Relaxed structures: F-43m SiGe(110) on Fm-3m PbTe(110)

4 cells of SiGe(110) on 3 of PbTe(110), with [1-10] along [1-1-2]; the film is strained by +1.9% and +1.9% in the plane and −1.0% along its normal. The learned potential PET-MAD placed the film on the substrate, for up to three pairs of terminations. DFT then relaxed up to 6 Å on each side of the interface, with the rest of the substrate held and the rest of the film rigid, and the same atoms of each slab alone.

The interface (Ge48H8Pb30Si48Te30), relaxed in r2SCAN+rVV10:
164
Lattice="4.6017 6.5078 0 -9.2034 6.5078 0 0 0 60.48" pbc="T T F"
Te -6.905 6.439 7.356
Te -2.303 6.439 7.356
Te 2.298 6.439 7.356
Pb -2.302 3.416 7.533
Pb 2.299 3.416 7.533
Pb -2.302 9.924 7.533
Pb -4.602 6.506 9.463
Pb 0 6.506 9.463
Pb 4.601 6.506 9.463
Te -0.003 3.228 9.586
Te -4.604 9.736 9.586
Te -0.003 9.736 9.586
Pb -2.301 3.254 11.997
Pb 2.301 3.254 11.997
Te -6.902 6.508 11.997
Te -2.301 6.508 11.997
Te 2.301 6.508 11.997
Pb -2.301 9.762 11.997
Pb 0 0 14.298
Te -4.602 3.254 14.298
Te 0 3.254 14.298
Pb -4.602 6.508 14.298
Pb 0 6.508 14.298
Te -4.602 9.762 14.298
Pb -2.301 3.254 16.598
Pb 2.301 3.254 16.598
Te -6.902 6.508 16.598
Te -2.301 6.508 16.598
Te 2.301 6.508 16.598
Pb -2.301 9.762 16.598
Pb 0 0 18.899
Te -4.602 3.254 18.899
Te 0 3.254 18.899
Pb -4.602 6.508 18.899
Pb 0 6.508 18.899
Te -4.602 9.762 18.899
Pb -2.301 3.254 21.2
Pb 2.301 3.254 21.2
Te -6.902 6.508 21.2
Te -2.301 6.508 21.2
Te 2.301 6.508 21.2
Pb -2.301 9.762 21.2
Pb 0 0 23.501
Te -4.602 3.254 23.501
Te 0 3.254 23.501
Pb -4.602 6.508 23.501
Pb 0 6.508 23.501
Te -4.602 9.762 23.501
Pb 2.278 3.335 25.621
Pb -2.316 3.302 25.746
Te -6.85 6.51 25.675
Te -2.244 6.51 25.661
Te 2.21 6.494 25.813
Pb -2.233 9.715 25.991
Pb -4.655 6.637 27.872
Pb -4.539 12.963 27.857
Te -4.46 3.215 28.129
Te -0.187 3.27 28.131
Pb -0.202 6.516 28.428
Te -4.306 9.81 28.586
Ge -2.574 6.82 30.439
Si 1.876 6.209 30.498
Ge -0.375 0.351 30.619
Ge -5.201 3.807 30.63
Si -4.997 6.201 30.579
Si -2.78 9.231 30.609
Si -0.241 2.745 30.66
Ge 1.834 3.885 30.992
Si -3.878 2.811 32.424
Ge -1.608 3.709 32.43
Si -8.431 6.085 32.547
Si -1.563 6.13 32.498
Ge -6.147 6.913 32.549
Ge 0.732 6.881 32.529
Si -6.049 9.322 32.611
Ge -3.813 10.172 32.565
Si -0.421 2.848 34.404
Ge -4.972 3.656 34.433
Ge -0.39 0.412 34.467
Ge 1.869 3.688 34.478
Si -4.976 6.089 34.471
Si 1.923 6.113 34.462
Ge -2.694 6.91 34.464
Si -2.65 9.335 34.482
Si -3.829 2.84 36.402
Ge -1.544 3.665 36.402
Si -8.43 6.094 36.402
Si -1.528 6.094 36.402
Ge -6.146 6.919 36.402
Ge 0.756 6.919 36.402
Si -6.129 9.348 36.402
Ge -3.845 10.173 36.402
Ge -0.394 0.411 38.339
Si -0.377 2.84 38.339
Ge -4.996 3.665 38.339
Ge 1.907 3.665 38.339
Si -4.979 6.094 38.339
Si 1.923 6.094 38.339
Ge -2.695 6.919 38.339
Si -2.678 9.348 38.339
Si -3.829 2.84 40.275
Ge -1.544 3.665 40.275
Si -8.43 6.094 40.275
Si -1.528 6.094 40.275
Ge -6.146 6.919 40.275
Ge 0.756 6.919 40.275
Si -6.129 9.348 40.275
Ge -3.845 10.173 40.275
Ge -0.394 0.411 42.212
Si -0.377 2.84 42.212
Ge -4.996 3.665 42.212
Ge 1.907 3.665 42.212
Si -4.979 6.094 42.212
Si 1.923 6.094 42.212
Ge -2.695 6.919 42.212
Si -2.678 9.348 42.212
Si -3.829 2.84 44.148
Ge -1.544 3.665 44.148
Si -8.43 6.094 44.148
Si -1.528 6.094 44.148
Ge -6.146 6.919 44.148
Ge 0.756 6.919 44.148
Si -6.129 9.348 44.148
Ge -3.845 10.173 44.148
Ge -0.394 0.411 46.085
Si -0.377 2.84 46.085
Ge -4.996 3.665 46.085
Ge 1.907 3.665 46.085
Si -4.979 6.094 46.085
Si 1.923 6.094 46.085
Ge -2.695 6.919 46.085
Si -2.678 9.348 46.085
Si -3.829 2.842 48.022
Ge -1.542 3.664 48.019
Si -8.431 6.095 48.022
Si -1.528 6.095 48.022
Ge -6.144 6.918 48.019
Ge 0.759 6.918 48.019
Si -6.13 9.349 48.022
Ge -3.843 10.171 48.019
Ge -0.396 0.414 49.954
Si -0.371 2.838 49.956
Ge -4.997 3.668 49.954
Ge 1.905 3.668 49.954
Si -4.973 6.092 49.956
Si 1.93 6.092 49.956
Ge -2.696 6.922 49.954
Si -2.672 9.346 49.956
Ge -1.569 3.683 51.838
Ge -6.17 6.937 51.838
Ge 0.732 6.937 51.838
Ge -3.869 10.191 51.838
Si -3.811 2.829 51.854
Si -8.412 6.083 51.854
Si -1.51 6.083 51.854
Si -6.111 9.337 51.854
H -0.877 3.192 53.122
H -4.492 3.313 53.092
H -5.479 6.446 53.122
H 1.424 6.446 53.122
H -9.093 6.567 53.092
H -2.191 6.567 53.092
H -3.178 9.7 53.122
H -6.793 9.821 53.092

The strained slab of F-43m SiGe(110) alone (Ge48H8Si48), relaxed in r2SCAN+rVV10:
104
Lattice="4.6017 6.5078 0 -9.2034 6.5078 0 0 0 35.84" pbc="T T F"
Ge -0.272 0.341 6.561
Ge -4.874 3.595 6.56
Ge 2.029 3.595 6.561
Ge -2.573 6.849 6.561
Si -0.068 2.638 7.288
Si -4.67 5.892 7.287
Si 2.232 5.892 7.287
Si -2.369 9.146 7.287
Si -3.861 2.883 8.668
Ge -1.597 3.723 8.706
Si -8.463 6.137 8.669
Si -1.561 6.137 8.669
Ge -6.199 6.976 8.704
Ge 0.703 6.976 8.705
Si -6.162 9.391 8.669
Ge -3.898 10.23 8.705
Ge -0.385 0.424 10.64
Si -0.373 2.856 10.646
Ge -4.986 3.678 10.64
Ge 1.916 3.679 10.64
Si -4.975 6.11 10.646
Si 1.927 6.111 10.646
Ge -2.686 6.932 10.64
Si -2.674 9.364 10.646
Si -3.831 2.861 12.592
Ge -1.547 3.686 12.592
Si -8.433 6.115 12.592
Si -1.53 6.115 12.592
Ge -6.148 6.94 12.592
Ge 0.754 6.94 12.592
Si -6.132 9.369 12.592
Ge -3.847 10.194 12.592
Ge -0.396 0.432 14.529
Si -0.38 2.861 14.529
Ge -4.998 3.686 14.529
Ge 1.905 3.686 14.529
Si -4.981 6.115 14.529
Si 1.921 6.115 14.529
Ge -2.697 6.94 14.529
Si -2.68 9.369 14.529
Si -3.831 2.861 16.466
Ge -1.547 3.686 16.465
Si -8.433 6.115 16.466
Si -1.53 6.115 16.466
Ge -6.148 6.94 16.465
Ge 0.754 6.94 16.465
Si -6.132 9.369 16.466
Ge -3.847 10.194 16.465
Ge -0.396 0.432 18.402
Si -0.38 2.861 18.402
Ge -4.998 3.686 18.402
Ge 1.905 3.686 18.402
Si -4.981 6.115 18.402
Si 1.921 6.115 18.402
Ge -2.697 6.94 18.402
Si -2.68 9.369 18.402
Si -3.831 2.861 20.339
Ge -1.547 3.686 20.339
Si -8.433 6.115 20.339
Si -1.53 6.115 20.339
Ge -6.148 6.94 20.339
Ge 0.754 6.94 20.339
Si -6.132 9.369 20.339
Ge -3.847 10.194 20.339
Ge -0.396 0.432 22.275
Si -0.38 2.861 22.275
Ge -4.998 3.686 22.275
Ge 1.905 3.686 22.275
Si -4.981 6.115 22.275
Si 1.921 6.115 22.275
Ge -2.697 6.94 22.275
Si -2.68 9.369 22.275
Si -3.831 2.862 24.213
Ge -1.544 3.685 24.21
Si -8.433 6.116 24.213
Si -1.53 6.116 24.213
Ge -6.146 6.939 24.21
Ge 0.757 6.939 24.21
Si -6.132 9.37 24.213
Ge -3.845 10.193 24.21
Ge -0.398 0.435 26.144
Si -0.373 2.859 26.147
Ge -5 3.689 26.144
Ge 1.903 3.689 26.144
Si -4.975 6.113 26.147
Si 1.928 6.113 26.147
Ge -2.699 6.943 26.144
Si -2.674 9.367 26.147
Si -3.813 2.85 28.044
Ge -1.571 3.704 28.029
Si -8.415 6.104 28.044
Si -1.512 6.104 28.044
Ge -6.173 6.958 28.029
Ge 0.73 6.958 28.029
Si -6.114 9.358 28.044
Ge -3.872 10.212 28.029
H -0.879 3.213 29.312
H -4.494 3.334 29.283
H -5.481 6.467 29.312
H 1.422 6.467 29.312
H -9.096 6.588 29.283
H -2.193 6.588 29.283
H -3.18 9.721 29.312
H -6.795 9.842 29.283
